Relaxed structures: Fd-3m Y2Ti2O7(110) on C2221 Y3TaO7(100)

1 cell of Y2Ti2O7(110) on 1 of Y3TaO7(100), with [1-10] along [001]; the film is strained by +4.2% and +3.8% in the plane and −2.5% along its normal. The learned potential PET-MAD placed the film on the substrate, for up to three pairs of terminations. DFT then relaxed up to 6 Å on each side of the interface, with the rest of the substrate held and the rest of the film rigid, and the same atoms of each slab alone.

The interface (154 O, 10 Ta, 24 Ti and 54 Y atoms), relaxed in r2SCAN+rVV10:
242
Lattice="7.4245 0 0 0 10.4666 0 0 0 53.76" pbc="T T F"
O 3.774 9.032 6.996
Y 2.032 7.79 7.239
O 0.135 6.504 7.423
Y 5.387 7.5 7.353
O 3.511 6.337 7.491
O 4.539 3.683 8.002
O 1.843 4.64 8.895
Ta 3.817 4.973 8.94
O 5.846 8.801 8.87
Y 3.717 10.335 8.916
O 1.893 1.14 9.008
O 1.731 8.833 9.011
Ta 0.07 5.366 9.095
O 5.585 5.987 9.055
O 5.502 1.006 9.296
Y 7.42 10.43 9.42
O 7.055 3.767 9.98
Y 1.805 2.714 10.526
O 3.789 3.909 10.604
O 0.275 6.437 10.575
O 3.564 6.517 10.575
Y 5.551 7.633 10.786
Y 5.457 2.421 10.927
Y 1.97 7.976 11.057
O 3.978 9.224 11.204
O 0.203 1.313 11.264
O 7.219 9.139 11.277
O 3.346 1.372 11.473
Y 3.68 5.197 12.53
Ta 3.712 0 12.746
Ta 0 0 12.761
O 5.568 0.704 12.754
O 5.568 3.781 12.754
O 1.856 3.882 12.754
O 5.568 6.585 12.754
O 1.856 6.686 12.754
O 1.856 9.762 12.754
Y 0 5.233 12.949
O 0.308 1.335 14.126
O 7.117 9.132 14.126
O 3.524 1.288 14.277
O 3.9 9.179 14.277
Y 5.622 2.433 14.489
Y 1.802 8.034 14.489
Y 1.91 2.801 14.744
Y 5.515 7.666 14.744
O 7.236 3.945 14.956
O 0.188 6.521 14.956
O 4.02 3.898 15.107
O 3.405 6.568 15.107
Y 3.712 0 16.285
O 5.568 1.351 16.479
O 1.856 1.453 16.479
O 1.856 4.529 16.479
Ta 0 5.233 16.487
Ta 3.712 5.233 16.472
O 5.568 5.938 16.479
O 5.568 9.014 16.479
O 1.856 9.116 16.479
Y 0 0 16.674
O 7.117 3.898 17.852
O 0.308 6.568 17.852
O 3.9 3.945 18.003
O 3.524 6.521 18.003
Y 1.802 2.801 18.214
Y 5.622 7.666 18.214
Y 5.515 2.433 18.47
Y 1.91 8.034 18.47
O 0.188 1.288 18.681
O 7.236 9.179 18.681
O 3.405 1.335 18.833
O 4.02 9.132 18.833
Y 3.712 5.233 20.01
O 1.827 3.915 20.108
Ta 0.002 0.025 20.23
Ta 3.705 0.004 20.187
O 5.567 0.692 20.227
O 5.609 3.805 20.159
O 5.575 6.618 20.215
O 1.862 6.694 20.207
O 1.85 9.757 20.2
Y 0.009 5.256 20.286
O 0.353 1.344 21.567
O 3.5 1.31 21.722
O 3.895 9.17 21.7
O 7.168 9.198 21.716
Y 5.576 2.596 21.992
Y 1.835 7.976 21.964
Y 1.902 2.89 22.099
O 7.35 3.978 22.23
O 3.819 4.062 22.188
Y 5.511 7.719 22.192
O 0.212 6.491 22.485
O 3.397 6.561 22.662
Y 3.738 0.038 23.647
O 5.678 1.256 23.768
Ta 7.22 5.102 23.846
O 1.846 4.49 23.921
Ta 3.842 5.108 23.87
O 5.562 6.259 23.86
O 1.903 1.666 24.017
O 5.542 3.961 24.019
O 1.924 9.102 23.952
O 5.437 9.059 24.022
Y 7.416 10.362 24.002
Ti 1.772 2.879 25.393
O 0.09 3.757 25.447
O 0.176 6.373 25.367
O 3.552 3.663 25.465
O 3.586 6.409 25.47
Y 5.573 2.339 25.701
Y 5.651 7.634 25.667
Y 1.798 7.802 25.796
O 3.768 0.673 25.868
O 0.336 1.211 25.999
O 7.32 9.116 26.014
O 1.857 3.197 27.335
Ti 7.413 0.009 27.368
Y 3.737 5.093 27.433
O 5.553 3.699 27.465
Y 0.03 4.958 27.454
O 5.701 6.364 27.466
O 2.186 9.322 27.511
Ti 3.793 10.351 27.472
O 5.725 0.771 27.608
O 1.825 6.277 27.556
O 4.751 8.72 27.677
O 7.196 8.929 28.839
O 0.593 1.054 28.894
O 3.483 1.061 28.903
Ti 5.64 7.615 28.983
Ti 1.765 2.527 29.113
Y 5.32 2.523 29.204
Y 1.651 7.616 29.202
O 0.409 3.777 29.489
O 3.374 3.841 29.45
O 7.112 6.398 29.53
O 4.044 6.544 29.491
O 5.493 8.544 30.768
Y 7.269 10.177 30.789
O 5.555 1.137 30.937
O 2.014 1.828 30.896
O 5.597 4.28 30.904
Ti 7.295 5.087 30.932
Ti 3.59 5.22 30.88
O 1.874 5.97 30.942
O 1.868 9.113 30.887
Y 3.577 0.061 31.064
O 0.372 3.852 32.313
O 3.378 3.852 32.312
O 4.081 6.472 32.312
O 7.091 6.47 32.314
Ti 1.874 2.547 32.623
Y 5.586 2.545 32.622
Y 1.874 7.777 32.624
Ti 5.588 7.777 32.627
O 0.367 1.241 32.934
O 3.379 1.239 32.933
O 4.086 9.085 32.935
O 7.091 9.084 32.936
O 5.587 0.765 34.36
O 1.877 3.347 34.361
O 5.587 3.9 34.36
Y 0.021 5.158 34.362
Y 3.731 5.161 34.36
O 1.876 6.421 34.359
O 5.585 6.972 34.361
O 1.874 9.558 34.358
Ti 0.017 10.397 34.359
Ti 3.731 10.396 34.359
O 0.369 1.239 35.784
O 3.379 1.236 35.786
O 4.084 9.086 35.785
O 7.09 9.086 35.784
Ti 1.876 2.544 36.099
Y 5.586 2.544 36.097
Y 1.874 7.779 36.095
Ti 5.586 7.78 36.096
O 0.374 3.851 36.408
O 3.379 3.85 36.408
O 4.08 6.474 36.407
O 7.092 6.472 36.406
O 5.588 1.188 37.832
O 1.873 1.738 37.834
O 5.587 4.325 37.831
Ti 0.019 5.162 37.832
Ti 3.729 5.164 37.832
O 1.874 5.999 37.833
O 5.589 8.58 37.834
O 1.875 9.134 37.833
Y 0.019 10.395 37.833
Y 3.733 10.392 37.834
O 0.372 3.852 39.258
O 3.378 3.852 39.257
O 4.081 6.472 39.257
O 7.091 6.47 39.259
Ti 1.874 2.547 39.568
Y 5.586 2.545 39.567
Y 1.874 7.777 39.569
Ti 5.588 7.777 39.572
O 0.367 1.241 39.88
O 3.379 1.239 39.879
O 4.086 9.085 39.881
O 7.091 9.084 39.881
O 5.587 0.688 41.225
Y 3.858 5.223 41.174
O 1.917 6.326 41.244
Ti 3.883 0.04 41.269
O 5.492 6.96 41.286
O 1.827 9.462 41.296
Ti 0.156 10.407 41.277
O 1.879 3.262 41.364
O 5.614 3.821 41.406
Y 0.241 4.832 41.37
O 0.397 1.15 42.735
O 3.35 1.186 42.741
O 4.078 9.078 42.697
O 7.042 9.055 42.685
Y 1.777 7.751 42.923
Ti 5.539 7.917 42.863
O 7.161 6.472 43.2
O 4.02 6.465 43.255
Ti 1.875 2.335 43.385
Y 5.525 2.692 43.43
O 0.399 3.75 43.605
O 3.345 3.661 43.789
O 5.544 0.987 44.74
O 5.608 4.586 44.698
Ti 3.824 5.321 44.657
Ti 7.357 5.411 44.652
O 1.87 5.928 44.743
O 5.58 8.484 44.677
Y 3.703 10.269 44.727
Y 7.374 10.274 44.736
O 1.827 8.883 44.76
O 1.838 1.31 44.896
O 4.005 6.293 46.224
O 7.113 6.486 46.16
Y 2.073 7.47 46.339
Ti 5.608 7.977 46.393
O 3.933 8.862 46.661
O 6.939 9.1 46.754

The strained slab of Fd-3m Y2Ti2O7(110) alone (84 O, 24 Ti and 24 Y atoms), relaxed in r2SCAN+rVV10:
132
Lattice="7.4245 0 0 0 10.4666 0 0 0 34.56" pbc="T T F"
O 3.208 3.841 6.62
O 0.219 3.57 6.749
Ti 1.904 2.708 7
Y 5.818 2.173 7.058
O 0.3 1 7.191
O 3.4 1.23 7.259
O 5.54 6.484 8.498
O 5.532 3.607 8.628
Y 3.656 4.99 8.649
Ti 0.127 0.011 8.743
Ti 3.654 0.137 8.74
O 5.583 0.652 8.665
O 1.89 3.23 8.717
Y 7.409 4.989 8.672
O 1.82 6.174 8.653
O 1.913 9.757 8.708
O 7.064 8.822 9.621
O 4.118 8.946 9.798
Ti 5.582 7.517 10.01
Y 1.903 7.864 9.979
O 0.344 1.161 10.133
O 3.443 1.193 10.197
Y 5.424 2.492 10.47
Ti 1.821 2.628 10.518
O 4.032 6.384 10.634
O 0.376 3.793 10.68
O 3.352 3.776 10.71
O 6.989 6.319 10.665
O 5.586 8.448 12.029
O 1.912 9.012 11.992
Y 3.958 10.023 12.03
O 5.631 1.05 12.136
O 1.78 1.69 12.107
O 5.605 4.186 12.103
Ti 7.283 5.112 12.126
Ti 3.555 5.232 12.106
O 1.846 5.874 12.162
Y 0.14 10.401 12.205
O 0.37 3.802 13.508
O 3.376 3.802 13.507
O 4.079 6.422 13.507
O 7.09 6.42 13.509
Ti 1.872 2.497 13.818
Y 5.585 2.495 13.817
Y 1.872 7.727 13.819
Ti 5.587 7.727 13.822
O 0.365 1.19 14.13
O 3.377 1.188 14.129
O 4.084 9.034 14.13
O 7.089 9.034 14.131
O 5.585 0.715 15.556
O 1.875 3.297 15.556
O 5.586 3.85 15.556
Y 0.019 5.108 15.557
Y 3.729 5.111 15.555
O 1.874 6.371 15.554
O 5.583 6.922 15.556
O 1.872 9.508 15.553
Ti 0.015 10.347 15.555
Ti 3.729 10.345 15.554
O 0.367 1.189 16.98
O 3.377 1.186 16.982
O 4.082 9.035 16.98
O 7.088 9.035 16.979
Ti 1.874 2.494 17.294
Y 5.584 2.494 17.292
Y 1.872 7.729 17.29
Ti 5.584 7.73 17.291
O 0.372 3.801 17.603
O 3.377 3.8 17.604
O 4.078 6.424 17.602
O 7.09 6.422 17.601
O 5.586 1.138 19.027
O 1.871 1.688 19.029
O 5.585 4.275 19.026
Ti 0.017 5.112 19.027
Ti 3.728 5.113 19.027
O 1.873 5.948 19.028
O 5.587 8.53 19.029
O 1.873 9.084 19.028
Y 0.017 10.344 19.028
Y 3.731 10.341 19.029
O 0.37 3.802 20.453
O 3.376 3.802 20.452
O 4.079 6.422 20.452
O 7.09 6.42 20.454
Ti 1.872 2.497 20.763
Y 5.585 2.495 20.762
Y 1.872 7.727 20.765
Ti 5.587 7.727 20.767
O 0.365 1.19 21.075
O 3.377 1.188 21.074
O 4.084 9.034 21.076
O 7.089 9.034 21.076
O 5.585 0.638 22.421
Y 3.856 5.173 22.369
O 1.916 6.276 22.439
O 5.49 6.91 22.481
O 1.825 9.411 22.491
Ti 0.154 10.357 22.472
Ti 3.882 10.457 22.464
O 1.877 3.212 22.559
O 5.612 3.77 22.601
Y 0.239 4.782 22.565
O 0.395 1.1 23.93
O 3.348 1.136 23.936
O 4.076 9.028 23.892
O 7.04 9.004 23.88
Y 1.775 7.701 24.118
Ti 5.537 7.867 24.058
O 4.018 6.415 24.45
O 7.159 6.422 24.395
Ti 1.873 2.285 24.58
Y 5.523 2.642 24.625
O 0.397 3.7 24.8
O 3.343 3.611 24.984
Ti 7.356 5.361 25.847
O 5.542 0.937 25.935
O 5.606 4.536 25.893
Ti 3.822 5.271 25.852
O 1.868 5.878 25.939
O 5.578 8.434 25.872
Y 3.701 10.219 25.922
Y 7.372 10.224 25.93
O 1.825 8.833 25.955
O 1.836 1.26 26.091
O 4.003 6.243 27.419
O 7.112 6.436 27.355
Y 2.071 7.42 27.534
Ti 5.606 7.926 27.588
O 3.932 8.812 27.856
O 6.937 9.049 27.949

The interface (154 O, 10 Ta, 24 Ti and 54 Y atoms), relaxed in r2SCAN+rVV10:
242
Lattice="7.4245 0 0 0 10.4666 0 0 0 53.76" pbc="T T F"
O 0.417 5.603 6.75
Y 1.812 3.133 6.96
O 3.75 4.046 7.037
Y 1.044 7.568 7.348
O 2.958 6.765 7.504
O 7.15 3.183 7.75
O 2.068 1.515 8.254
Ta 7.237 4.912 8.444
Ta 3.646 5.288 8.443
O 5.77 9.064 8.359
O 5.526 5.796 8.521
O 1.766 9.24 8.581
O 1.81 4.463 8.697
O 5.46 1.238 8.846
Y 3.766 0.016 8.855
Y 7.321 0.11 8.907
O 0.405 6.81 9.277
Y 5.637 7.655 10.024
O 3.897 3.983 10.058
O 3.588 6.558 10.136
Y 1.845 2.888 10.327
O 7.236 4.234 10.307
Y 5.592 2.62 10.483
Y 1.927 7.981 10.525
O 0.251 1.337 10.77
O 4.019 9.201 10.781
O 7.19 9.177 10.787
O 3.355 1.291 10.875
Y 3.761 5.263 12.047
Ta 0 0 12.291
Ta 3.712 0 12.276
O 5.568 0.704 12.283
O 5.568 3.781 12.283
O 1.856 3.882 12.283
O 5.568 6.585 12.283
O 1.856 6.686 12.283
O 1.856 9.762 12.283
Y 0 5.233 12.478
O 0.308 1.335 13.656
O 7.117 9.132 13.656
O 3.524 1.288 13.807
O 3.9 9.179 13.807
Y 5.622 2.433 14.018
Y 1.802 8.034 14.018
Y 1.91 2.801 14.274
Y 5.515 7.666 14.274
O 7.236 3.945 14.486
O 0.188 6.521 14.486
O 4.02 3.898 14.637
O 3.405 6.568 14.637
Y 3.712 0 15.814
O 5.568 1.351 16.009
O 1.856 1.453 16.009
O 1.856 4.529 16.009
Ta 0 5.233 16.017
Ta 3.712 5.233 16.002
O 5.568 5.938 16.009
O 5.568 9.014 16.009
O 1.856 9.116 16.009
Y 0 0 16.204
O 7.117 3.898 17.381
O 0.308 6.568 17.381
O 3.9 3.945 17.533
O 3.524 6.521 17.533
Y 1.802 2.801 17.744
Y 5.622 7.666 17.744
Y 5.515 2.433 18
Y 1.91 8.034 18
O 0.188 1.288 18.211
O 7.236 9.179 18.211
O 3.405 1.335 18.363
O 4.02 9.132 18.363
Y 3.712 5.233 19.54
Ta 3.698 0.001 19.727
O 5.569 0.681 19.724
O 5.503 3.822 19.702
O 1.897 3.881 19.729
O 1.791 6.729 19.712
O 5.664 6.651 19.717
Ta 0.007 10.432 19.743
O 1.854 9.716 19.791
Y 0.041 5.259 19.872
O 0.301 1.317 21.135
O 3.446 1.283 21.186
O 7.061 9.246 21.249
Y 5.612 2.444 21.374
O 3.948 9.176 21.361
O 3.603 6.298 21.606
Y 1.942 7.866 21.57
Y 5.57 7.605 21.689
Y 1.898 2.818 21.788
O 7.256 3.942 21.763
O 0.223 6.527 21.913
O 4.038 3.664 22.288
Y 3.565 0.093 23.233
O 5.575 5.95 23.249
Y 0.069 0.246 23.282
O 5.477 1.305 23.254
O 1.843 4.574 23.312
Ta 3.633 5.235 23.316
Ta 7.406 5.103 23.394
O 1.86 1.418 23.467
O 1.649 9.166 23.518
O 3.16 6.946 24.11
O 5.473 8.972 24.165
O 6.9 3.666 24.46
O 0.246 6.348 24.87
O 4.257 4.633 25.048
Y 5.199 2.625 25.078
Y 5.359 6.848 25.273
Y 1.698 7.953 25.349
O 4.065 0.598 25.585
O 6.821 0.644 25.598
Ti 5.514 9.861 25.828
O 3.825 8.034 26.419
O 6.789 8.22 26.457
O 5.369 2.664 27.445
O 1.67 2.984 27.586
O 5.38 6.143 27.559
O 1.649 7.204 27.578
Y 7.341 1.427 27.744
O 5.353 10.148 27.714
O 1.674 0.111 27.751
Y 3.488 1.331 27.784
Ti 7.21 6.97 27.832
Ti 3.543 6.935 27.891
O 0.097 5.323 28.861
O 3.219 5.308 28.931
Y 5.434 4.29 28.975
Ti 1.636 3.923 29.126
O 7.019 8.077 29.219
O 3.721 8.046 29.27
Y 1.655 9.372 29.471
Ti 5.392 9.542 29.49
O 6.861 0.209 29.73
O 3.099 2.704 29.71
O 0.123 2.784 29.681
O 3.903 0.171 29.758
O 5.336 5.387 31.033
O 1.68 0.569 31.135
O 1.665 4.835 31.088
Y 3.318 6.453 31.128
O 5.453 8.569 31.114
Ti 3.358 1.486 31.174
Ti 7.049 1.588 31.176
O 5.35 2.239 31.211
Y 7.133 6.741 31.226
O 1.611 7.898 31.19
O 3.857 0.172 32.545
O 6.863 0.172 32.544
O 0.142 2.792 32.544
O 3.152 2.79 32.546
Ti 1.649 4.097 32.859
Y 5.359 4.097 32.856
Y 1.647 9.332 32.854
Ti 5.359 9.333 32.855
O 0.146 5.404 33.168
O 3.151 5.404 33.168
O 3.852 8.027 33.167
O 6.864 8.025 33.166
O 1.648 0.22 34.593
Y 3.506 1.478 34.594
Y 7.216 1.481 34.593
O 5.361 2.741 34.592
O 1.645 3.292 34.593
O 5.359 5.878 34.59
Ti 3.502 6.717 34.592
Ti 7.216 6.716 34.591
O 1.647 7.552 34.593
O 5.361 10.134 34.593
O 0.145 5.406 36.017
O 3.151 5.406 36.016
O 3.854 8.026 36.017
O 6.864 8.023 36.019
Ti 1.646 4.1 36.328
Y 5.359 4.099 36.327
Y 1.646 9.331 36.329
Ti 5.361 9.331 36.331
O 3.858 0.171 36.64
O 6.864 0.171 36.641
O 0.14 2.794 36.639
O 3.152 2.792 36.638
O 1.647 0.645 38.063
Ti 3.503 1.482 38.064
Ti 7.214 1.484 38.064
O 5.359 2.319 38.065
O 1.649 4.9 38.066
O 5.36 5.454 38.065
Y 3.504 6.715 38.065
Y 7.218 6.712 38.066
O 1.648 7.975 38.064
O 5.358 8.525 38.066
O 3.857 0.172 39.49
O 6.863 0.172 39.489
O 0.142 2.792 39.489
O 3.152 2.79 39.491
Ti 1.649 4.097 39.804
Y 5.359 4.097 39.802
Y 1.647 9.332 39.799
Ti 5.359 9.333 39.8
O 0.146 5.404 40.113
O 3.151 5.404 40.113
O 3.852 8.027 40.112
O 6.864 8.025 40.111
Y 7.343 1.543 41.407
O 5.402 2.646 41.476
O 1.552 3.28 41.518
O 5.312 5.782 41.528
Ti 3.641 6.727 41.509
Ti 7.368 6.827 41.502
O 1.647 7.475 41.458
O 1.675 0.141 41.638
Y 3.726 1.152 41.602
O 5.364 10.049 41.596
O 0.138 5.398 42.93
O 3.102 5.375 42.917
O 3.882 7.936 42.967
O 6.835 7.973 42.973
Ti 1.599 4.237 43.095
Y 5.261 4.071 43.156
O 3.221 2.792 43.432
O 0.081 2.785 43.487
Ti 5.36 9.122 43.617
Y 1.586 9.479 43.662
O 3.884 0.07 43.837
O 6.829 10.447 44.021
O 1.669 0.906 44.93
Ti 7.308 1.641 44.89
Ti 3.418 1.731 44.884
O 1.64 4.804 44.909
O 5.355 2.248 44.976
O 5.312 5.203 44.992
Y 3.434 6.594 44.968
Y 7.188 6.589 44.96
O 1.605 7.773 44.972
O 5.323 8.097 45.129
O 3.174 2.806 46.392
O 0.065 2.613 46.456
Y 5.558 3.79 46.571
Ti 1.668 4.297 46.625
O 7.418 5.182 46.893
O 2.999 5.42 46.986
